Relaxed structures: I-42d CdSnP2(101) on Pn-3m Cu2O(110)

2 cells of CdSnP2(101) on 3 of Cu2O(110), with [010] along [1-10]; the film is strained by +1.4% and −2.1% in the plane and +0.1% along its normal. The learned potential PET-MAD placed the film on the substrate, for up to three pairs of terminations. DFT then relaxed up to 6 Å on each side of the interface, with the rest of the substrate held and the rest of the film rigid, and the same atoms of each slab alone.

The interface (20 Cd, 96 Cu, 48 O, 40 P and 20 Sn atoms), relaxed in r2SCAN+rVV10:
224
Lattice="0 5.996 0 -12.7194 0 0 0 0 64" pbc="T T F"
Cu -10.902 3.002 7.517
Cu -6.662 3.002 7.517
Cu -2.422 3.002 7.517
O -10.474 0.005 8.2
O -6.235 0.005 8.2
O -1.995 0.005 8.2
O -12.67 3.002 8.17
O -8.43 3.002 8.17
O -4.191 3.002 8.17
Cu -9.356 1.411 8.328
Cu -5.117 1.411 8.328
Cu -0.877 1.411 8.328
Cu -9.355 4.595 8.332
Cu -5.115 4.595 8.332
Cu -0.875 4.595 8.332
Cu -11.576 0.005 9.646
Cu -7.337 0.005 9.646
Cu -3.097 0.005 9.646
Cu -11.796 2.997 9.833
Cu -7.556 2.997 9.833
Cu -3.316 2.997 9.833
O -12.669 0.005 11.146
O -8.429 0.005 11.146
O -4.189 0.005 11.146
Cu -9.479 1.518 11.189
Cu -5.24 1.518 11.189
Cu -1 1.518 11.189
O -10.566 3.004 11.213
O -6.327 3.004 11.213
O -2.087 3.004 11.213
Cu -9.476 4.486 11.184
Cu -5.236 4.486 11.184
Cu -0.996 4.486 11.184
Cu -11.659 0 12.668
Cu -7.42 0 12.668
Cu -3.18 0 12.668
Cu -11.659 2.998 12.668
Cu -7.42 2.998 12.668
Cu -3.18 2.998 12.668
O -10.6 0 14.167
O -6.36 0 14.167
O -2.12 0 14.167
Cu -9.54 1.499 14.167
Cu -5.3 1.499 14.167
Cu -1.06 1.499 14.167
O -8.48 2.998 14.167
O -4.24 2.998 14.167
O 0 2.998 14.167
Cu -9.54 4.497 14.167
Cu -5.3 4.497 14.167
Cu -1.06 4.497 14.167
Cu -11.659 0 15.666
Cu -7.42 0 15.666
Cu -3.18 0 15.666
Cu -11.659 2.998 15.666
Cu -7.42 2.998 15.666
Cu -3.18 2.998 15.666
O -8.48 0 17.165
O -4.24 0 17.165
O 0 0 17.165
Cu -9.54 1.499 17.165
Cu -5.3 1.499 17.165
Cu -1.06 1.499 17.165
O -10.6 2.998 17.165
O -6.36 2.998 17.165
O -2.12 2.998 17.165
Cu -9.54 4.497 17.165
Cu -5.3 4.497 17.165
Cu -1.06 4.497 17.165
Cu -11.659 0 18.664
Cu -7.42 0 18.664
Cu -3.18 0 18.664
Cu -11.659 2.998 18.664
Cu -7.42 2.998 18.664
Cu -3.18 2.998 18.664
O -10.6 0 20.163
O -6.36 0 20.163
O -2.12 0 20.163
Cu -9.54 1.499 20.163
Cu -5.3 1.499 20.163
Cu -1.06 1.499 20.163
O -8.48 2.998 20.163
O -4.24 2.998 20.163
O 0 2.998 20.163
Cu -9.54 4.497 20.163
Cu -5.3 4.497 20.163
Cu -1.06 4.497 20.163
Cu -11.659 0 21.662
Cu -7.42 0 21.662
Cu -3.18 0 21.662
Cu -11.659 2.998 21.662
Cu -7.42 2.998 21.662
Cu -3.18 2.998 21.662
O -8.48 0 23.161
O -4.24 0 23.161
O 0 0 23.161
Cu -9.54 1.499 23.161
Cu -5.3 1.499 23.161
Cu -1.06 1.499 23.161
O -10.6 2.998 23.161
O -6.36 2.998 23.161
O -2.12 2.998 23.161
Cu -9.54 4.497 23.161
Cu -5.3 4.497 23.161
Cu -1.06 4.497 23.161
Cu -11.659 0 24.66
Cu -7.42 0 24.66
Cu -3.18 0 24.66
Cu -11.659 2.998 24.66
Cu -7.42 2.998 24.66
Cu -3.18 2.998 24.66
O -6.361 0.067 26.14
Cu -1.003 1.487 26.145
Cu -5.311 1.574 26.135
O -8.594 2.973 26.06
Cu -9.623 4.493 26.149
Cu -5.286 4.568 26.093
O -2.038 5.977 26.083
Cu -9.618 1.454 26.188
O -12.668 2.979 26.186
O -4.232 3.059 26.151
Cu -1.013 4.466 26.168
O -10.707 5.973 26.238
Cu -3.135 0.042 27.548
Cu -7.466 3.096 27.495
Cu -3.101 3.023 27.612
Cu -7.476 5.958 27.608
Cu -11.619 2.988 27.699
Cu -11.682 5.977 27.817
Cu -5.247 1.652 28.816
O -6.367 3.19 28.912
Cu -5.318 4.689 28.906
O -4.205 0.124 28.97
Cu -9.558 1.447 29.148
Cu -0.996 1.442 29.053
O -2.057 2.933 29.114
Cu -9.505 4.42 29.117
Cu -0.978 4.435 29.051
O -10.589 2.978 29.169
O -8.446 5.911 29.168
O -12.662 5.953 29.392
Cu -6.958 0.466 30.249
Cu -3.624 2.999 30.372
Cu -11.078 5.949 30.711
P -5.384 1.815 31.08
Cd -7.697 3.053 31.141
Cd -1.195 0.227 31.563
P -9.789 1.543 31.731
P -3.019 4.54 31.869
Sn -11.38 3.608 32.109
Sn -4.898 5.982 32.666
P -7.055 4.706 33.046
P -0.358 1.912 33.173
Sn -8.962 0.248 33.791
Sn -2.436 3.111 33.873
P -10.713 4.582 34.398
P -4.42 1.677 34.496
Cd -12.588 0.171 35.085
Cd -6.411 3.223 35.086
P -8.254 1.612 35.782
P -1.863 4.64 35.785
Cd -3.818 0.182 36.44
Cd -10.178 3.18 36.44
P -12.107 1.647 37.142
P -5.748 4.645 37.142
Sn -7.652 0.165 37.754
Sn -1.292 3.163 37.754
P -3.208 1.697 38.42
P -9.568 4.695 38.42
Sn -11.495 0.162 39.077
Sn -5.136 3.16 39.077
P -7.044 1.656 39.689
P -0.684 4.654 39.689
Cd -2.624 0.171 40.398
Cd -8.984 3.169 40.398
P -10.906 1.602 41.052
P -4.546 4.6 41.052
Cd -6.454 0.182 41.708
Cd -0.094 3.18 41.708
P -2.023 1.647 42.41
P -8.383 4.645 42.41
Sn -10.287 0.165 43.022
Sn -3.927 3.163 43.022
P -5.844 1.697 43.688
P -12.204 4.695 43.688
Sn -1.411 0.162 44.345
Sn -7.771 3.16 44.345
P -9.68 1.656 44.956
P -3.32 4.654 44.956
Cd -5.259 0.171 45.666
Cd -11.619 3.169 45.666
P -0.822 1.602 46.32
P -7.182 4.6 46.32
Cd -9.089 0.182 46.976
Cd -2.729 3.18 46.976
P -4.659 1.647 47.678
P -11.018 4.645 47.678
Sn -0.203 0.165 48.289
Sn -6.563 3.163 48.289
P -8.479 1.697 48.956
P -2.119 4.695 48.956
Sn -4.047 0.162 49.612
Sn -10.406 3.16 49.612
P -12.315 1.656 50.224
P -5.955 4.654 50.224
Cd -7.895 0.171 50.934
Cd -1.535 3.169 50.934
P -3.464 1.581 51.616
P -9.818 4.645 51.597
Cd -5.431 3.138 52.216
Cd -11.658 0.331 52.322
P -0.871 4.657 52.803
P -7.33 1.617 52.962
Sn -2.845 5.979 53.48
Sn -9.072 3.326 53.638
P -11.118 2.014 54.281
P -4.798 4.545 54.297
Sn -0.451 3.387 54.922
Sn -6.59 0.326 55.06
P -1.875 1.171 55.577
Cd -4.463 2.274 55.594
P -8.54 4.709 55.7
Cd -10.793 5.957 55.732
P -0.607 5.557 56.517

The strained slab of I-42d CdSnP2(101) alone (20 Cd, 40 P and 20 Sn atoms), relaxed in r2SCAN+rVV10:
80
Lattice="0 5.996 0 -12.7194 0 0 0 0 40.32" pbc="T T F"
P -4.745 2.567 7.323
P -9.533 1.738 8.112
Cd -7.265 2.973 8.112
Cd -0.822 5.296 8.215
P -3.474 4.204 8.261
Sn -11.476 3.33 8.808
Sn -4.904 0.415 8.937
P -0.576 1.573 9.538
P -6.958 5.035 9.548
Sn -9 0.361 10.192
Sn -2.521 3.002 10.361
P -10.722 4.642 10.889
P -4.479 1.67 11.048
Cd -6.422 3.353 11.512
Cd -12.641 0.165 11.61
P -8.252 1.658 12.241
P -1.884 4.594 12.216
Cd -3.819 0.191 12.915
Cd -10.178 3.189 12.915
P -12.108 1.656 13.618
P -5.748 4.654 13.618
Sn -7.652 0.174 14.229
Sn -1.292 3.172 14.229
P -3.209 1.706 14.896
P -9.568 4.704 14.896
Sn -11.496 0.171 15.552
Sn -5.136 3.169 15.552
P -7.044 1.665 16.164
P -0.685 4.663 16.164
Cd -2.624 0.18 16.874
Cd -8.984 3.178 16.874
P -10.906 1.611 17.528
P -4.547 4.609 17.528
Cd -6.454 0.191 18.183
Cd -0.094 3.189 18.183
P -2.024 1.656 18.886
P -8.383 4.654 18.886
Sn -10.287 0.174 19.497
Sn -3.928 3.172 19.497
P -5.844 1.706 20.164
P -12.204 4.704 20.164
Sn -1.411 0.171 20.82
Sn -7.771 3.169 20.82
P -9.68 1.665 21.432
P -3.32 4.663 21.432
Cd -5.26 0.18 22.142
Cd -11.619 3.178 22.142
P -0.823 1.611 22.795
P -7.182 4.609 22.795
Cd -9.089 0.191 23.451
Cd -2.73 3.189 23.451
P -4.659 1.656 24.154
P -11.019 4.654 24.154
Sn -0.203 0.174 24.765
Sn -6.563 3.172 24.765
P -8.479 1.706 25.432
P -2.12 4.704 25.432
Sn -4.047 0.171 26.088
Sn -10.407 3.169 26.088
P -12.315 1.665 26.7
P -5.955 4.663 26.7
Cd -7.895 0.18 27.41
Cd -1.535 3.178 27.41
P -3.464 1.59 28.092
P -9.818 4.654 28.073
Cd -5.431 3.147 28.691
Cd -11.658 0.34 28.797
P -0.871 4.666 29.279
P -7.33 1.626 29.438
Sn -2.846 5.988 29.955
Sn -9.072 3.335 30.114
P -11.118 2.023 30.757
P -4.799 4.554 30.772
Sn -0.452 3.396 31.397
Sn -6.59 0.335 31.536
P -1.876 1.179 32.052
Cd -4.464 2.283 32.07
P -8.54 4.718 32.175
Cd -10.793 5.966 32.207
P -0.607 5.566 32.992

The interface (20 Cd, 96 Cu, 48 O, 40 P and 20 Sn atoms), relaxed in r2SCAN+rVV10:
224
Lattice="0 5.996 0 -12.7194 0 0 0 0 64" pbc="T T F"
Cu -10.902 3.002 7.214
Cu -6.662 3.002 7.214
Cu -2.422 3.002 7.214
O -10.474 0.005 7.896
O -6.235 0.005 7.896
O -1.995 0.005 7.896
O -12.67 3.002 7.867
O -8.43 3.002 7.867
O -4.191 3.002 7.867
Cu -9.356 1.411 8.025
Cu -5.117 1.411 8.025
Cu -0.877 1.411 8.025
Cu -9.355 4.595 8.029
Cu -5.115 4.595 8.029
Cu -0.875 4.595 8.029
Cu -11.576 0.005 9.343
Cu -7.337 0.005 9.343
Cu -3.097 0.005 9.343
Cu -11.796 2.997 9.529
Cu -7.556 2.997 9.529
Cu -3.316 2.997 9.529
O -12.669 0.005 10.843
O -8.429 0.005 10.843
O -4.189 0.005 10.843
Cu -9.479 1.518 10.886
Cu -5.24 1.518 10.886
Cu -1 1.518 10.886
O -10.566 3.004 10.909
O -6.327 3.004 10.909
O -2.087 3.004 10.909
Cu -9.476 4.486 10.88
Cu -5.236 4.486 10.88
Cu -0.996 4.486 10.88
Cu -11.659 0 12.365
Cu -7.42 0 12.365
Cu -3.18 0 12.365
Cu -11.659 2.998 12.365
Cu -7.42 2.998 12.365
Cu -3.18 2.998 12.365
O -10.6 0 13.864
O -6.36 0 13.864
O -2.12 0 13.864
Cu -9.54 1.499 13.864
Cu -5.3 1.499 13.864
Cu -1.06 1.499 13.864
O -8.48 2.998 13.864
O -4.24 2.998 13.864
O 0 2.998 13.864
Cu -9.54 4.497 13.864
Cu -5.3 4.497 13.864
Cu -1.06 4.497 13.864
Cu -11.659 0 15.363
Cu -7.42 0 15.363
Cu -3.18 0 15.363
Cu -11.659 2.998 15.363
Cu -7.42 2.998 15.363
Cu -3.18 2.998 15.363
O -8.48 0 16.862
O -4.24 0 16.862
O 0 0 16.862
Cu -9.54 1.499 16.862
Cu -5.3 1.499 16.862
Cu -1.06 1.499 16.862
O -10.6 2.998 16.862
O -6.36 2.998 16.862
O -2.12 2.998 16.862
Cu -9.54 4.497 16.862
Cu -5.3 4.497 16.862
Cu -1.06 4.497 16.862
Cu -11.659 0 18.361
Cu -7.42 0 18.361
Cu -3.18 0 18.361
Cu -11.659 2.998 18.361
Cu -7.42 2.998 18.361
Cu -3.18 2.998 18.361
O -10.6 0 19.86
O -6.36 0 19.86
O -2.12 0 19.86
Cu -9.54 1.499 19.86
Cu -5.3 1.499 19.86
Cu -1.06 1.499 19.86
O -8.48 2.998 19.86
O -4.24 2.998 19.86
O 0 2.998 19.86
Cu -9.54 4.497 19.86
Cu -5.3 4.497 19.86
Cu -1.06 4.497 19.86
Cu -11.659 0 21.359
Cu -7.42 0 21.359
Cu -3.18 0 21.359
Cu -11.659 2.998 21.359
Cu -7.42 2.998 21.359
Cu -3.18 2.998 21.359
O -8.48 0 22.858
O -4.24 0 22.858
O 0 0 22.858
Cu -9.54 1.499 22.858
Cu -5.3 1.499 22.858
Cu -1.06 1.499 22.858
O -10.6 2.998 22.858
O -6.36 2.998 22.858
O -2.12 2.998 22.858
Cu -9.54 4.497 22.858
Cu -5.3 4.497 22.858
Cu -1.06 4.497 22.858
Cu -11.659 0 24.357
Cu -7.42 0 24.357
Cu -3.18 0 24.357
Cu -11.659 2.998 24.357
Cu -7.42 2.998 24.357
Cu -3.18 2.998 24.357
O -1.978 0.082 25.729
O -4.409 2.93 25.715
O -10.445 5.981 25.733
Cu -5.452 1.407 25.824
Cu -0.953 1.612 25.832
Cu -5.465 4.453 25.801
Cu -0.903 4.573 25.789
Cu -9.43 1.503 25.855
O -8.364 2.986 25.935
Cu -9.433 4.465 25.854
O -12.555 3.075 25.961
O -6.57 5.932 25.983
Cu -3.368 5.92 26.931
Cu -3.194 3.12 27.079
Cu -11.559 0.081 27.169
Cu -11.355 3.085 27.4
Cu -7.458 2.87 27.542
Cu -7.482 5.933 27.638
O -4.601 5.825 28.305
Cu -1.053 1.778 28.542
O -2.112 3.337 28.514
Cu -1.089 4.819 28.527
O -12.658 0.242 28.595
Cu -5.6 4.308 28.647
Cu -5.537 1.383 28.714
O -10.25 3.024 28.842
Cu -9.207 1.505 29.021
O -6.55 2.828 29.129
Cu -9.222 4.477 29.287
Cu -3.166 0.397 29.368
O -8.144 5.993 29.392
Cu -11.373 0.547 29.913
Cd -3.788 3.153 30.236
P -2.032 1.49 30.79
Cu -6.795 0.181 30.945
Cd -0.069 3.016 31.393
P -5.044 4.834 31.647
P -10.811 1.522 31.723
Sn -9.015 3.349 31.944
Sn -2.995 0.07 32.555
P -7.261 1.602 32.654
P -0.919 4.689 33.038
Sn -5.482 3.127 33.536
Sn -11.623 0.1 33.647
P -9.748 4.524 34.139
P -3.527 1.735 34.33
Cd -7.905 0.214 34.783
Cd -1.466 3.093 34.953
P -6.007 4.58 35.539
P -12.283 1.547 35.582
Cd -4.03 0.133 36.217
Cd -10.39 3.131 36.217
P -8.46 1.598 36.919
P -2.101 4.596 36.919
Sn -0.197 0.116 37.531
Sn -6.556 3.114 37.531
P -4.64 1.649 38.197
P -10.999 4.646 38.197
Sn -9.073 0.113 38.853
Sn -2.713 3.111 38.853
P -0.804 1.607 39.465
P -7.164 4.605 39.465
Cd -5.225 0.122 40.175
Cd -11.584 3.12 40.175
P -9.662 1.554 40.829
P -3.302 4.551 40.829
Cd -1.395 0.133 41.485
Cd -7.754 3.131 41.485
P -5.825 1.598 42.187
P -12.185 4.596 42.187
Sn -10.28 0.116 42.798
Sn -3.921 3.114 42.798
P -2.005 1.649 43.465
P -8.364 4.646 43.465
Sn -6.437 0.113 44.121
Sn -0.077 3.111 44.121
P -10.888 1.607 44.733
P -4.529 4.605 44.733
Cd -2.589 0.122 45.443
Cd -8.949 3.12 45.443
P -7.026 1.554 46.097
P -0.666 4.551 46.097
Cd -11.479 0.133 46.752
Cd -5.119 3.131 46.752
P -3.189 1.598 47.455
P -9.549 4.596 47.455
Sn -7.645 0.116 48.066
Sn -1.286 3.114 48.066
P -12.088 1.649 48.733
P -5.729 4.646 48.733
Sn -3.802 0.113 49.389
Sn -10.161 3.111 49.389
P -8.253 1.607 50.001
P -1.893 4.605 50.001
Cd -12.673 0.122 50.711
Cd -6.313 3.12 50.711
P -4.384 1.57 51.337
P -10.756 4.529 51.388
Cd -8.803 0.099 51.994
Cd -2.575 3.21 52.081
P -0.568 1.67 52.673
P -6.843 4.613 52.707
Sn -4.92 0.148 53.328
Sn -11.294 3.045 53.374
P -9.339 1.62 54.007
P -3.164 4.576 54.231
Sn -1.043 5.772 54.169
Sn -7.386 3.12 54.681
P -5.295 1.792 55.239
P -12.082 4.411 55.363
Cd -9.868 5.646 55.542
Cd -6.627 0.052 56.328
P -8.156 4.231 56.8

The strained slab of I-42d CdSnP2(101) alone (20 Cd, 40 P and 20 Sn atoms), relaxed in r2SCAN+rVV10:
80
Lattice="0 5.996 0 -12.7194 0 0 0 0 40.32" pbc="T T F"
P -2.213 1.203 6.804
Cd -3.746 3.007 7.277
Cd -0.511 2.607 8.082
P -11.009 1.378 8.26
P -5.065 4.745 8.376
Sn -2.977 0.091 8.928
P -7.196 1.541 9.395
Sn -9.33 2.718 9.48
P -1.025 4.586 9.605
Sn -11.8 0.024 10.245
Sn -5.428 3.112 10.29
P -3.509 1.579 10.914
P -9.803 4.64 10.943
Cd -7.793 0.173 11.534
Cd -1.552 3.063 11.616
P -12.324 1.496 12.236
P -5.979 4.531 12.281
Cd -4.045 0.095 12.915
Cd -10.405 3.093 12.915
P -8.476 1.56 13.618
P -2.116 4.558 13.618
Sn -0.212 0.077 14.229
Sn -6.572 3.075 14.229
P -4.655 1.61 14.895
P -11.015 4.608 14.895
Sn -9.088 0.075 15.552
Sn -2.728 3.073 15.552
P -0.82 1.568 16.164
P -7.179 4.566 16.164
Cd -5.24 0.084 16.874
Cd -11.6 3.082 16.874
P -9.677 1.515 17.527
P -3.317 4.513 17.527
Cd -1.41 0.095 18.183
Cd -7.77 3.093 18.183
P -5.84 1.56 18.886
P -12.2 4.558 18.886
Sn -10.296 0.077 19.497
Sn -3.936 3.075 19.497
P -2.02 1.61 20.163
P -8.38 4.608 20.163
Sn -6.453 0.075 20.82
Sn -0.093 3.073 20.82
P -10.904 1.568 21.432
P -4.544 4.566 21.432
Cd -2.605 0.084 22.142
Cd -8.964 3.082 22.142
P -7.042 1.515 22.795
P -0.682 4.513 22.795
Cd -11.494 0.095 23.451
Cd -5.134 3.093 23.451
P -3.205 1.56 24.153
P -9.565 4.558 24.153
Sn -7.661 0.077 24.765
Sn -1.301 3.075 24.765
P -12.104 1.61 25.431
P -5.744 4.608 25.431
Sn -3.817 0.075 26.088
Sn -10.177 3.073 26.088
P -8.268 1.568 26.7
P -1.909 4.566 26.7
Cd -12.689 0.084 27.41
Cd -6.329 3.082 27.41
P -4.4 1.531 28.036
P -10.772 4.491 28.086
Cd -8.818 0.06 28.692
Cd -2.59 3.172 28.779
P -0.583 1.632 29.371
P -6.859 4.574 29.405
Sn -4.935 0.11 30.026
Sn -11.309 3.007 30.073
P -9.355 1.582 30.705
P -3.18 4.537 30.929
Sn -1.058 5.734 30.868
Sn -7.402 3.082 31.379
P -5.31 1.753 31.937
P -12.098 4.373 32.061
Cd -9.883 5.608 32.241
Cd -6.643 0.014 33.026
P -8.171 4.192 33.498
